Relaxed structures: P42/mnm TiO2(101) on Pnma LaGaO3(110)

2 cells of TiO2(101) on 1 of LaGaO3(110), with [10-1] along [001]; the film is strained by +3.7% and +1.0% in the plane and −1.5% along its normal. The learned potential PET-MAD placed the film on the substrate, for up to three pairs of terminations. DFT then relaxed up to 6 Å on each side of the interface, with the rest of the substrate held and the rest of the film rigid, and the same atoms of each slab alone.

The interface (18 Ga, 18 La, 118 O and 32 Ti atoms), relaxed in r2SCAN+rVV10:
186
Lattice="5.5103 0 0 0 9.5152 0 0 0 53.76" pbc="T T F"
O 5.102 1.419 7.153
La 2.829 1.563 7.253
O 1.742 3.719 7.281
O 1.872 9.005 7.367
Ga 0.242 0.059 8.217
Ga 2.757 4.683 8.401
O 4.142 5.788 8.828
O 3.316 3.125 9.346
La 0.157 3.271 9.285
La 2.728 7.884 9.265
O 3.957 0.415 9.364
O 1.26 1.199 9.386
O 0.288 8.027 9.382
O 1.483 5.425 9.581
Ga 5.452 6.349 10.335
Ga 2.823 1.587 10.483
O 4.006 7.24 11.299
O 5.127 4.717 11.433
O 1.574 2.729 11.537
La 5.478 9.436 11.456
O 2.393 0.014 11.6
O 4.303 2.026 11.654
La 2.724 4.856 11.702
O 1.244 6.99 11.796
Ga 0 3.183 12.666
Ga 2.755 7.941 12.666
O 4.277 8.883 13.502
La 2.784 1.526 13.688
O 1.233 4.294 13.742
O 3.137 6.325 13.747
O 0.382 1.625 13.828
O 3.988 3.656 13.834
La 0.028 6.424 13.887
O 1.522 8.583 14.073
Ga 0 0.01 14.909
Ga 2.755 4.767 14.909
O 3.988 0.952 15.744
La 5.482 3.11 15.93
O 1.522 5.878 15.984
O 5.129 7.91 15.989
O 2.374 3.209 16.07
O 4.277 5.24 16.076
La 2.727 8.009 16.129
O 1.233 0.652 16.315
Ga 2.755 1.594 17.151
Ga 0 6.352 17.151
O 4.277 2.536 17.987
La 2.784 4.695 18.172
O 1.233 7.463 18.226
O 3.137 9.494 18.231
O 0.382 4.794 18.313
O 3.988 6.825 18.318
La 0.028 0.078 18.372
O 1.522 2.236 18.557
Ga 0 3.178 19.393
Ga 2.755 7.936 19.393
O 3.988 4.12 20.229
La 5.482 6.279 20.415
O 5.129 1.563 20.474
O 1.522 9.047 20.468
La 2.727 1.662 20.614
O 2.374 6.378 20.555
O 4.277 8.409 20.56
O 1.233 3.821 20.799
Ga 5.501 0.003 21.639
Ga 2.759 4.763 21.627
O 4.243 5.734 22.487
La 2.757 7.835 22.644
O 3.14 3.141 22.698
O 3.972 0.462 22.827
O 1.229 1.099 22.753
O 0.338 7.962 22.784
La 0.045 3.246 22.854
O 1.514 5.407 22.985
Ga 2.775 1.624 23.863
Ga 0.029 6.331 23.91
O 5.163 4.664 24.808
O 4.027 7.28 24.77
La 5.468 9.388 24.893
O 4.386 2.041 25.024
O 1.636 2.796 24.985
O 2.321 0.068 25.075
La 2.774 4.906 25.068
O 1.368 7.047 25.119
Ga 2.744 7.954 25.999
Ga 0.088 3.319 26.142
La 2.951 1.591 27.002
O 4.037 8.986 27.019
O 3.956 3.896 27.087
O 1.258 4.593 27.145
O 0.633 1.705 27.227
O 2.259 7.277 27.759
O 4.957 6.621 28.046
Ti 1.106 5.836 28.424
Ti 3.918 7.899 28.646
O 4.282 2.155 28.824
Ti 3.88 3.998 28.967
Ti 0.379 1.305 29.083
O 2.23 0.754 29.404
O 5.202 9.16 29.432
O 2.561 5.235 29.529
O 5.423 4.585 29.605
O 0.928 7.036 30.533
O 3.664 7.55 30.502
O 0.771 2.298 30.659
O 3.538 3.111 30.798
Ti 2.429 1.415 31.173
Ti 2.302 6.212 31.287
Ti 5.167 8.49 31.325
Ti 5.125 3.812 31.458
O 4.068 0.495 31.908
O 1.339 4.68 32.044
O 4.145 5.336 32.039
O 1.298 9.411 31.956
O 2.515 2.253 33.027
O 2.508 7.074 32.993
O 5.266 7.649 33.002
O 5.269 2.873 33.069
Ti 4.118 1.389 33.717
Ti 1.365 3.768 33.72
Ti 4.118 6.147 33.717
Ti 1.365 8.526 33.72
O 0.187 0.491 34.445
O 2.946 4.667 34.446
O 0.187 5.249 34.445
O 2.946 9.425 34.446
O 4.161 2.287 35.441
O 1.404 2.866 35.439
O 4.161 7.045 35.441
O 1.404 7.624 35.439
Ti 0.226 1.389 36.165
Ti 2.983 3.768 36.168
Ti 0.226 6.147 36.165
Ti 2.983 8.526 36.168
O 1.805 0.491 36.892
O 4.564 4.667 36.893
O 1.805 5.249 36.892
O 4.564 9.425 36.893
O 0.269 2.287 37.888
O 3.022 2.866 37.886
O 0.269 7.045 37.888
O 3.022 7.624 37.886
Ti 1.844 1.389 38.612
Ti 4.601 3.768 38.615
Ti 1.844 6.147 38.612
Ti 4.601 8.526 38.615
O 3.423 0.491 39.339
O 0.671 4.667 39.341
O 3.423 5.249 39.339
O 0.671 9.425 39.341
O 1.887 2.287 40.336
O 4.639 2.866 40.334
O 1.887 7.045 40.336
O 4.639 7.624 40.334
Ti 3.461 1.389 41.06
Ti 0.708 3.768 41.062
Ti 3.461 6.147 41.06
Ti 0.708 8.526 41.062
O 5.01 0.504 41.794
O 2.253 4.649 41.791
O 5.01 5.262 41.794
O 2.253 9.406 41.791
O 3.471 2.301 42.797
O 0.716 2.849 42.797
O 3.471 7.059 42.797
O 0.716 7.607 42.797
Ti 5.026 1.502 43.545
Ti 2.27 3.65 43.549
Ti 5.026 6.259 43.545
Ti 2.27 8.407 43.549
O 1.141 0.459 44.191
O 3.896 4.691 44.193
O 1.141 5.217 44.191
O 3.896 9.448 44.193
O 5.093 2.305 45.246
O 2.336 2.846 45.245
O 5.093 7.063 45.246
O 2.336 7.604 45.245
Ti 1.272 1.149 45.854
Ti 4.028 3.997 45.853
Ti 1.272 5.906 45.854
Ti 4.028 8.755 45.853
O 5.467 0.019 46.615
O 2.712 0.373 46.615
O 5.467 4.777 46.615
O 2.712 5.131 46.615

The strained slab of P42/mnm TiO2(101) alone (64 O and 32 Ti atoms), relaxed in r2SCAN+rVV10:
96
Lattice="5.5103 0 0 0 9.5152 0 0 0 32" pbc="T T F"
O 4.846 2.415 6.783
O 2.091 2.731 6.784
O 4.846 7.173 6.783
O 2.091 7.488 6.784
Ti 0.747 1.605 7.531
Ti 3.503 3.541 7.532
Ti 0.746 6.362 7.531
Ti 3.502 8.299 7.532
O 2.489 0.457 8.156
O 5.245 4.689 8.156
O 2.49 5.215 8.157
O 5.245 9.446 8.157
O 0.899 2.305 9.199
O 3.654 2.841 9.199
O 0.897 7.062 9.199
O 3.653 7.599 9.199
Ti 2.537 1.28 9.846
Ti 5.293 3.864 9.846
Ti 2.537 6.038 9.845
Ti 5.293 8.622 9.846
O 4.089 0.473 10.599
O 1.335 4.673 10.599
O 4.089 5.231 10.598
O 1.335 9.431 10.599
O 2.546 2.268 11.595
O 5.301 2.879 11.595
O 2.546 7.026 11.596
O 5.302 7.637 11.596
Ti 4.103 1.383 12.327
Ti 1.349 3.762 12.33
Ti 4.103 6.141 12.327
Ti 1.349 8.52 12.33
O 0.172 0.485 13.054
O 2.93 4.662 13.056
O 0.172 5.243 13.054
O 2.93 9.419 13.056
O 1.388 2.861 14.049
O 1.388 7.618 14.049
O 4.146 2.281 14.051
O 4.146 7.039 14.051
Ti 0.21 1.383 14.775
Ti 2.967 3.762 14.777
Ti 0.21 6.141 14.775
Ti 2.967 8.52 14.777
O 1.79 0.485 15.502
O 4.548 4.662 15.503
O 1.79 5.243 15.502
O 4.548 9.419 15.503
O 0.253 2.281 16.498
O 3.006 2.861 16.496
O 0.253 7.039 16.498
O 3.006 7.618 16.496
Ti 1.828 1.383 17.222
Ti 4.585 3.762 17.225
Ti 1.828 6.141 17.222
Ti 4.585 8.52 17.225
O 3.407 0.485 17.949
O 3.407 5.243 17.949
O 0.655 4.662 17.951
O 0.655 9.419 17.951
O 1.871 2.281 18.945
O 4.624 2.861 18.943
O 1.871 7.039 18.945
O 4.624 7.618 18.943
Ti 3.446 1.383 19.67
Ti 0.692 3.762 19.672
Ti 3.446 6.141 19.67
Ti 0.692 8.52 19.672
O 4.995 0.499 20.404
O 2.237 4.643 20.401
O 4.995 5.256 20.404
O 2.237 9.401 20.401
O 3.456 2.296 21.407
O 0.701 2.844 21.407
O 3.456 7.053 21.407
O 0.701 7.601 21.407
Ti 5.011 1.496 22.155
Ti 2.255 3.644 22.159
Ti 5.011 6.253 22.155
Ti 2.255 8.402 22.159
O 1.125 0.454 22.801
O 3.88 4.685 22.803
O 1.125 5.211 22.801
O 3.88 9.443 22.803
O 5.077 2.299 23.856
O 2.321 2.84 23.855
O 5.077 7.057 23.856
O 2.321 7.598 23.855
Ti 1.256 1.143 24.463
Ti 4.013 3.992 24.463
Ti 1.256 5.901 24.463
Ti 4.013 8.749 24.463
O 5.451 0.013 25.225
O 2.697 0.367 25.225
O 5.451 4.771 25.225
O 2.697 5.125 25.225

The interface (18 Ga, 18 La, 118 O and 32 Ti atoms), relaxed in r2SCAN+rVV10:
186
Lattice="5.5103 0 0 0 9.5152 0 0 0 53.76" pbc="T T F"
O 2.406 6.041 7.132
O 4.608 8.413 7.207
La 0.14 6.249 7.264
O 4.757 4.139 7.395
Ga 3.097 4.709 8.187
Ga 5.481 9.45 8.385
O 1.237 1.104 9.027
La 2.917 7.907 9.213
O 4.123 5.893 9.285
La 0.02 3.222 9.434
O 3.028 3.272 9.402
O 0.554 7.936 9.402
O 4.084 0.525 9.485
O 1.294 5.295 9.492
Ga 2.732 1.595 10.337
Ga 0.038 6.351 10.53
O 4.102 7.419 11.343
O 1.475 2.617 11.504
O 2.372 0.034 11.554
La 5.49 0.003 11.56
O 4.228 2.115 11.621
O 5.122 4.748 11.585
La 2.717 4.785 11.594
O 1.328 6.92 11.851
Ga 0 3.183 12.686
Ga 2.755 7.941 12.686
O 4.277 8.883 13.521
La 2.784 1.526 13.707
O 0.382 1.625 13.847
O 1.233 4.294 13.761
O 3.137 6.325 13.766
O 3.988 3.656 13.853
La 0.028 6.424 13.906
O 1.522 8.583 14.092
Ga 0 0.01 14.928
Ga 2.755 4.767 14.928
O 3.988 0.952 15.764
La 5.482 3.11 15.949
O 1.522 5.878 16.003
O 5.129 7.91 16.008
O 2.374 3.209 16.09
O 4.277 5.24 16.095
La 2.727 8.009 16.148
O 1.233 0.652 16.334
Ga 2.755 1.594 17.17
Ga 0 6.352 17.17
O 4.277 2.536 18.006
La 2.784 4.695 18.192
O 1.233 7.463 18.245
O 0.382 4.794 18.332
O 3.988 6.825 18.337
O 3.137 9.494 18.25
La 0.028 0.078 18.39
O 1.522 2.236 18.576
Ga 0 3.178 19.412
Ga 2.755 7.936 19.412
O 3.988 4.12 20.248
La 5.482 6.279 20.434
O 5.129 1.563 20.493
O 1.522 9.047 20.487
La 2.727 1.662 20.633
O 2.374 6.378 20.574
O 4.277 8.409 20.579
O 1.233 3.821 20.819
Ga 0.016 9.512 21.646
Ga 2.722 4.78 21.652
O 4.148 5.772 22.614
O 1.28 1.106 22.671
O 4.053 0.558 22.797
O 3.086 3.187 22.774
La 5.498 3.169 22.799
La 2.807 7.932 22.751
O 0.396 7.954 22.784
O 1.371 5.289 23.003
Ga 0.035 6.386 23.855
Ga 2.761 1.561 23.95
O 2.412 9.385 24.776
O 1.387 2.591 24.891
La 0.029 0.053 24.958
O 4.264 2.167 25.015
La 2.696 4.688 25
O 4.325 7.473 24.952
O 5.067 4.77 25.077
O 1.576 6.833 25.1
Ga 0.002 3.153 26.036
Ga 2.796 8.073 26.134
La 0.14 6.361 27.026
O 1.233 4.261 27.079
O 1.15 8.7 27.081
O 3.969 9.333 27.131
O 3.335 6.436 27.229
O 4.961 2.532 27.764
O 2.167 1.888 28.06
Ti 3.814 1.06 28.404
Ti 1.114 3.152 28.681
O 1.487 6.954 28.828
Ti 1.08 8.789 28.956
Ti 3.085 6.077 29.103
O 4.934 5.558 29.422
O 5.263 0.504 29.53
O 2.392 4.428 29.466
O 2.621 9.369 29.61
O 0.848 2.813 30.524
O 3.622 2.312 30.578
O 3.462 7.079 30.678
O 0.722 7.886 30.8
Ti 5.152 6.247 31.186
Ti 5.006 1.489 31.297
Ti 2.376 3.767 31.358
Ti 2.323 8.603 31.471
O 1.245 5.288 31.93
O 3.98 4.675 31.982
O 1.332 0.599 32.056
O 4.031 9.457 32.056
O 5.2 2.337 33.012
O 2.443 2.917 33.032
O 5.203 7.04 33.044
O 2.449 7.662 33.083
Ti 1.302 1.416 33.736
Ti 4.059 3.795 33.739
Ti 1.302 6.174 33.736
Ti 4.059 8.553 33.739
O 2.881 0.518 34.464
O 0.129 4.694 34.465
O 2.881 5.276 34.464
O 0.129 9.452 34.465
O 1.345 2.314 35.46
O 4.097 2.893 35.458
O 1.345 7.072 35.46
O 4.097 7.651 35.458
Ti 2.919 1.416 36.184
Ti 0.166 3.795 36.187
Ti 2.919 6.174 36.184
Ti 0.166 8.553 36.187
O 4.498 0.518 36.911
O 1.747 4.694 36.913
O 4.498 5.276 36.911
O 1.747 9.452 36.913
O 2.962 2.314 37.907
O 0.205 2.893 37.905
O 2.962 7.072 37.907
O 0.205 7.651 37.905
Ti 4.537 1.416 38.631
Ti 1.784 3.795 38.634
Ti 4.537 6.174 38.631
Ti 1.784 8.553 38.634
O 0.606 0.518 39.358
O 3.364 4.694 39.36
O 0.606 5.276 39.358
O 3.364 9.452 39.36
O 4.58 2.314 40.355
O 1.823 2.893 40.353
O 4.58 7.072 40.355
O 1.823 7.651 40.353
Ti 0.645 1.416 41.079
Ti 3.402 3.795 41.081
Ti 0.645 6.174 41.079
Ti 3.402 8.553 41.081
O 2.193 0.531 41.813
O 4.946 4.676 41.81
O 2.193 5.289 41.813
O 4.946 9.433 41.81
O 0.654 2.328 42.816
O 3.41 2.876 42.816
O 0.654 7.086 42.816
O 3.41 7.634 42.816
Ti 2.209 1.528 43.564
Ti 4.964 3.676 43.568
Ti 2.209 6.286 43.564
Ti 4.964 8.434 43.568
O 3.834 0.486 44.21
O 1.079 4.718 44.212
O 3.834 5.244 44.21
O 1.079 9.475 44.212
O 2.276 2.332 45.265
O 5.03 2.873 45.264
O 2.276 7.09 45.265
O 5.03 7.63 45.264
Ti 3.965 1.175 45.873
Ti 1.212 4.024 45.872
Ti 3.965 5.933 45.873
Ti 1.212 8.782 45.872
O 2.65 0.046 46.634
O 5.406 0.4 46.634
O 2.65 4.803 46.634
O 5.406 5.158 46.634

The interface (18 Ga, 18 La, 118 O and 32 Ti atoms), relaxed in r2SCAN+rVV10:
186
Lattice="5.5103 0 0 0 9.5152 0 0 0 53.76" pbc="T T F"
O 5.397 8.693 6.946
La 0.134 6.468 7.312
O 2.514 6.509 7.519
O 0.97 4.206 7.65
Ga 0.012 0.022 8.486
Ga 2.568 4.84 8.476
O 4.361 5.676 9.188
O 1.175 1.106 9.406
O 4.014 0.464 9.504
O 3.152 3.285 9.461
La 2.814 7.848 9.483
O 0.387 7.913 9.512
La 0.051 3.336 9.566
O 1.58 5.501 9.969
Ga 2.762 1.634 10.448
Ga 0.005 6.353 10.683
O 3.995 7.277 11.469
O 2.408 0.038 11.717
La 5.508 0.012 11.676
O 1.499 2.657 11.662
O 5.149 4.754 11.744
O 4.237 2.099 11.77
La 2.75 4.775 11.881
O 1.208 7.063 12.057
Ga 0 3.183 12.851
Ga 2.755 7.941 12.851
O 4.277 8.883 13.687
La 2.784 1.526 13.873
O 1.233 4.294 13.926
O 3.137 6.325 13.931
O 0.382 1.625 14.012
O 3.988 3.656 14.018
La 0.028 6.424 14.071
O 1.522 8.583 14.257
Ga 0 0.01 15.093
Ga 2.755 4.767 15.093
O 3.988 0.952 15.929
La 5.482 3.11 16.115
O 1.522 5.878 16.168
O 5.129 7.91 16.174
O 2.374 3.209 16.255
O 4.277 5.24 16.26
La 2.727 8.009 16.314
O 1.233 0.652 16.5
Ga 2.755 1.594 17.335
Ga 0 6.352 17.335
O 4.277 2.536 18.171
La 2.784 4.695 18.357
O 1.233 7.463 18.41
O 3.137 9.494 18.416
O 0.382 4.794 18.497
O 3.988 6.825 18.502
La 0.028 0.078 18.556
O 1.522 2.236 18.742
Ga 0 3.178 19.577
Ga 2.755 7.936 19.577
O 3.988 4.12 20.413
La 5.482 6.279 20.599
O 5.129 1.563 20.658
O 2.374 6.378 20.739
O 4.277 8.409 20.744
O 1.522 9.047 20.653
La 2.727 1.662 20.798
O 1.233 3.821 20.984
Ga 2.726 4.778 21.805
Ga 0.021 9.512 21.811
O 1.304 1.092 22.842
O 4.145 5.784 22.761
O 0.398 7.947 22.921
La 2.806 7.938 22.94
O 4.097 0.561 23.017
La 0.003 3.162 22.988
O 3.098 3.181 22.955
O 1.386 5.264 23.145
Ga 0.053 6.372 23.947
Ga 2.778 1.554 24.136
O 2.411 9.393 24.978
O 1.402 2.567 25.084
O 5.087 4.733 25.147
O 1.677 6.873 25.145
O 4.38 7.493 25.133
La 0.05 0.091 25.154
O 4.261 2.193 25.236
La 2.73 4.653 25.153
Ga 0.036 3.086 26.286
Ga 2.861 8.094 26.357
La 0.214 6.399 26.942
O 1.127 4.313 27.224
O 3.928 9.454 27.281
O 3.216 6.376 27.438
O 1.274 8.557 27.379
O 5.335 2.232 27.997
O 2.629 2.568 28.364
Ti 3.856 1.153 28.613
O 5.232 7.127 28.944
Ti 1.265 3.516 28.978
Ti 0.881 8.676 29.221
Ti 3.756 6.032 29.273
O 2.237 0.351 29.724
O 4.778 4.546 29.652
O 4.94 0.07 29.834
O 2.017 5.181 29.753
O 0.863 2.737 30.698
O 3.636 2.28 30.824
O 3.499 7.067 30.798
O 0.916 7.72 30.931
Ti 2.187 1.386 31.446
Ti 4.792 3.655 31.421
Ti 1.995 6.076 31.526
Ti 4.865 8.561 31.61
O 3.191 4.637 32.193
O 0.409 5.228 32.191
O 3.192 9.4 32.239
O 0.416 0.471 32.253
O 2.007 2.253 33.183
O 4.761 2.86 33.199
O 1.991 6.982 33.245
O 4.746 7.603 33.221
Ti 0.396 1.356 33.926
Ti 3.149 3.735 33.929
Ti 0.396 6.114 33.926
Ti 3.149 8.492 33.929
O 4.327 0.458 34.653
O 1.569 4.634 34.655
O 4.327 5.215 34.653
O 1.569 9.392 34.655
O 0.353 2.254 35.65
O 3.11 2.833 35.648
O 0.353 7.011 35.65
O 3.11 7.591 35.648
Ti 4.288 1.356 36.374
Ti 1.531 3.735 36.376
Ti 4.288 6.114 36.374
Ti 1.531 8.492 36.376
O 2.709 0.458 37.101
O 5.461 4.634 37.102
O 2.709 5.215 37.101
O 5.461 9.392 37.102
O 4.245 2.254 38.097
O 1.493 2.833 38.095
O 4.245 7.011 38.097
O 1.493 7.591 38.095
Ti 2.671 1.356 38.821
Ti 5.424 3.735 38.824
Ti 2.671 6.114 38.821
Ti 5.424 8.492 38.824
O 1.091 0.458 39.548
O 3.843 4.634 39.55
O 1.091 5.215 39.548
O 3.843 9.392 39.55
O 2.628 2.254 40.544
O 5.385 2.833 40.542
O 2.628 7.011 40.544
O 5.385 7.591 40.542
Ti 1.053 1.356 41.269
Ti 3.806 3.735 41.271
Ti 1.053 6.114 41.269
Ti 3.806 8.492 41.271
O 5.014 0.471 42.003
O 2.262 4.616 42
O 5.014 5.229 42.003
O 2.262 9.373 42
O 1.043 2.268 43.006
O 3.798 2.816 43.006
O 1.043 7.026 43.006
O 3.798 7.574 43.006
Ti 4.998 1.468 43.754
Ti 2.244 3.616 43.758
Ti 4.998 6.226 43.754
Ti 2.244 8.374 43.758
O 3.373 0.426 44.4
O 0.619 4.657 44.402
O 3.373 5.184 44.4
O 0.619 9.415 44.402
O 4.932 2.272 45.455
O 2.178 2.813 45.454
O 4.932 7.029 45.455
O 2.178 7.57 45.454
Ti 3.243 1.115 46.062
Ti 0.486 3.964 46.062
Ti 3.243 5.873 46.062
Ti 0.486 8.722 46.062
O 1.802 0.34 46.824
O 4.558 4.744 46.824
O 1.802 5.098 46.824
O 4.558 9.501 46.824
